Relaxed crystal structures

NbVSe2 (P63/mmc), relaxed in r2SCAN+rVV10:
{"group": "P6_3/mmc", "cell": {"a": 3.502, "c": 13.224}, "sites": [["V", "2a", 0, 0, 0], ["Nb", "2b", 0, 0, 0.25], ["Se", "4f", "1/3", "2/3", 0.1208]]}

CrNb4Se8 (P63/mmc), relaxed in r2SCAN+rVV10:
{"group": "P6_3/mmc", "cell": {"a": 6.937, "c": 12.636}, "sites": [["Cr", "2a", 0, 0, 0], ["Nb", "2b", 0, 0, 0.25], ["Nb", "6h", 0.5087, 1.0174, 0.25], ["Se", "4f", "1/3", "2/3", 0.6133], ["Se", "12k", 0.1681, 0.3362, 0.1197]]}

MnNb7Se14 (P-6), relaxed in r2SCAN+rVV10:
{"group": "P-6", "cell": {"a": 9.173, "c": 6.911}, "sites": [["Mn", "1a", 0, 0, 0], ["Nb", "1b", 0, 0, 0.5], ["Nb", "3k", 0.2921, 0.8603, 0.5], ["Nb", "3k", 0.7137, 0.1523, 0.5], ["Se", "6l", 0.1932, 0.2397, 0.2615], ["Se", "6l", 0.6178, 0.5231, 0.256], ["Se", "2h", "1/3", "2/3", 0.2592]]}

CrNb3Se8 (P-3m1), relaxed in r2SCAN+rVV10:
{"group": "P-3m1", "cell": {"a": 7.017, "c": 6.228}, "sites": [["Cr", "1a", 0, 0, 0], ["Nb", "3e", 0.5, 0, 0], ["Se", "2d", "1/3", "2/3", 0.2637], ["Se", "6i", 0.1627, 0.8373, 0.746]]}

MnNb3Se8 (P-3m1), relaxed in r2SCAN+rVV10:
{"group": "P-3m1", "cell": {"a": 7.089, "c": 6.165}, "sites": [["Mn", "1a", 0, 0, 0], ["Nb", "3e", 0.5, 0, 0], ["Se", "2d", "1/3", "2/3", 0.2641], ["Se", "6i", 0.1649, 0.8351, 0.746]]}

FeNb3Se8 (P-3m1), relaxed in r2SCAN+rVV10:
{"group": "P-3m1", "cell": {"a": 7.05, "c": 6.173}, "sites": [["Fe", "1a", 0, 0, 0], ["Nb", "3e", 0.5, 0, 0], ["Se", "2d", "1/3", "2/3", 0.2654], ["Se", "6i", 0.1647, 0.8353, 0.7448]]}

CrNb2Se4 (P-3m1), relaxed in r2SCAN+rVV10:
{"group": "P-3m1", "cell": {"a": 3.492, "c": 13.011}, "sites": [["Cr", "1a", 0, 0, 0], ["Nb", "2c", 0, 0, 0.2577], ["Se", "2d", "1/3", "2/3", 0.1276], ["Se", "2d", "1/3", "2/3", 0.3838]]}

CrNb2Se4 (C2/m), relaxed in r2SCAN+rVV10:
{"group": "C2/m", "cell": {"a": 13.678, "b": 3.501, "c": 6.333, "beta": 115.21}, "sites": [["Cr", "2a", 0, 0, 0], ["Nb", "4i", 0.2571, 0, 0.3227], ["Se", "4i", 0.1011, 0, 0.4489], ["Se", "4i", 0.3639, 0, 0.0216]]}

CrNb3Se8 (R3m), relaxed in r2SCAN+rVV10:
{"group": "R3m", "cell": {"a": 6.873, "c": 19.342}, "sites": [["Cr", "3a", 0, 0, 0], ["Nb", "9b", 0.4944, 0.5056, 0], ["Se", "9b", 0.1628, 0.8372, 0.0854], ["Se", "9b", 0.1628, 0.8372, 0.9144], ["Se", "3a", 0, 0, 0.7511], ["Se", "3a", 0, 0, 0.5815]]}

Nb3VSe8 (R3m), relaxed in r2SCAN+rVV10:
{"group": "R3m", "cell": {"a": 6.893, "c": 19.371}, "sites": [["V", "3a", 0, 0, 0], ["Nb", "9b", 0.4995, 0.5005, 0.0001], ["Se", "9b", 0.1635, 0.8365, 0.0847], ["Se", "9b", 0.1635, 0.8365, 0.9152], ["Se", "3a", 0, 0, 0.7531], ["Se", "3a", 0, 0, 0.5799]]}

Nb4VSe8 (P63/mmc), relaxed in r2SCAN+rVV10:
{"group": "P6_3/mmc", "cell": {"a": 6.943, "c": 12.709}, "sites": [["V", "2a", 0, 0, 0], ["Nb", "2b", 0, 0, 0.25], ["Nb", "6h", 0.5073, 1.0146, 0.25], ["Se", "4f", "1/3", "2/3", 0.6153], ["Se", "12k", 0.1679, 0.3358, 0.1204]]}

MnNb3Se8 (R3m), relaxed in r2SCAN+rVV10:
{"group": "R3m", "cell": {"a": 6.904, "c": 19.041}, "sites": [["Mn", "3a", 0, 0, 0], ["Nb", "9b", 0.5029, 0.4971, -0.0001], ["Se", "9b", 0.1619, 0.8381, 0.0843], ["Se", "9b", 0.162, 0.838, 0.9157], ["Se", "3a", 0, 0, 0.7552], ["Se", "3a", 0, 0, 0.5769]]}

CrNbSe4 (P3m1), relaxed in r2SCAN+rVV10:
{"group": "P3m1", "cell": {"a": 3.474, "c": 12.438}, "sites": [["Cr", "1a", 0, 0, 0], ["Nb", "1b", "1/3", "2/3", 0.5038], ["Se", "1b", "1/3", "2/3", 0.1186], ["Se", "1c", "2/3", "1/3", 0.8814], ["Se", "1a", 0, 0, 0.3692], ["Se", "1a", 0, 0, 0.6373]]}
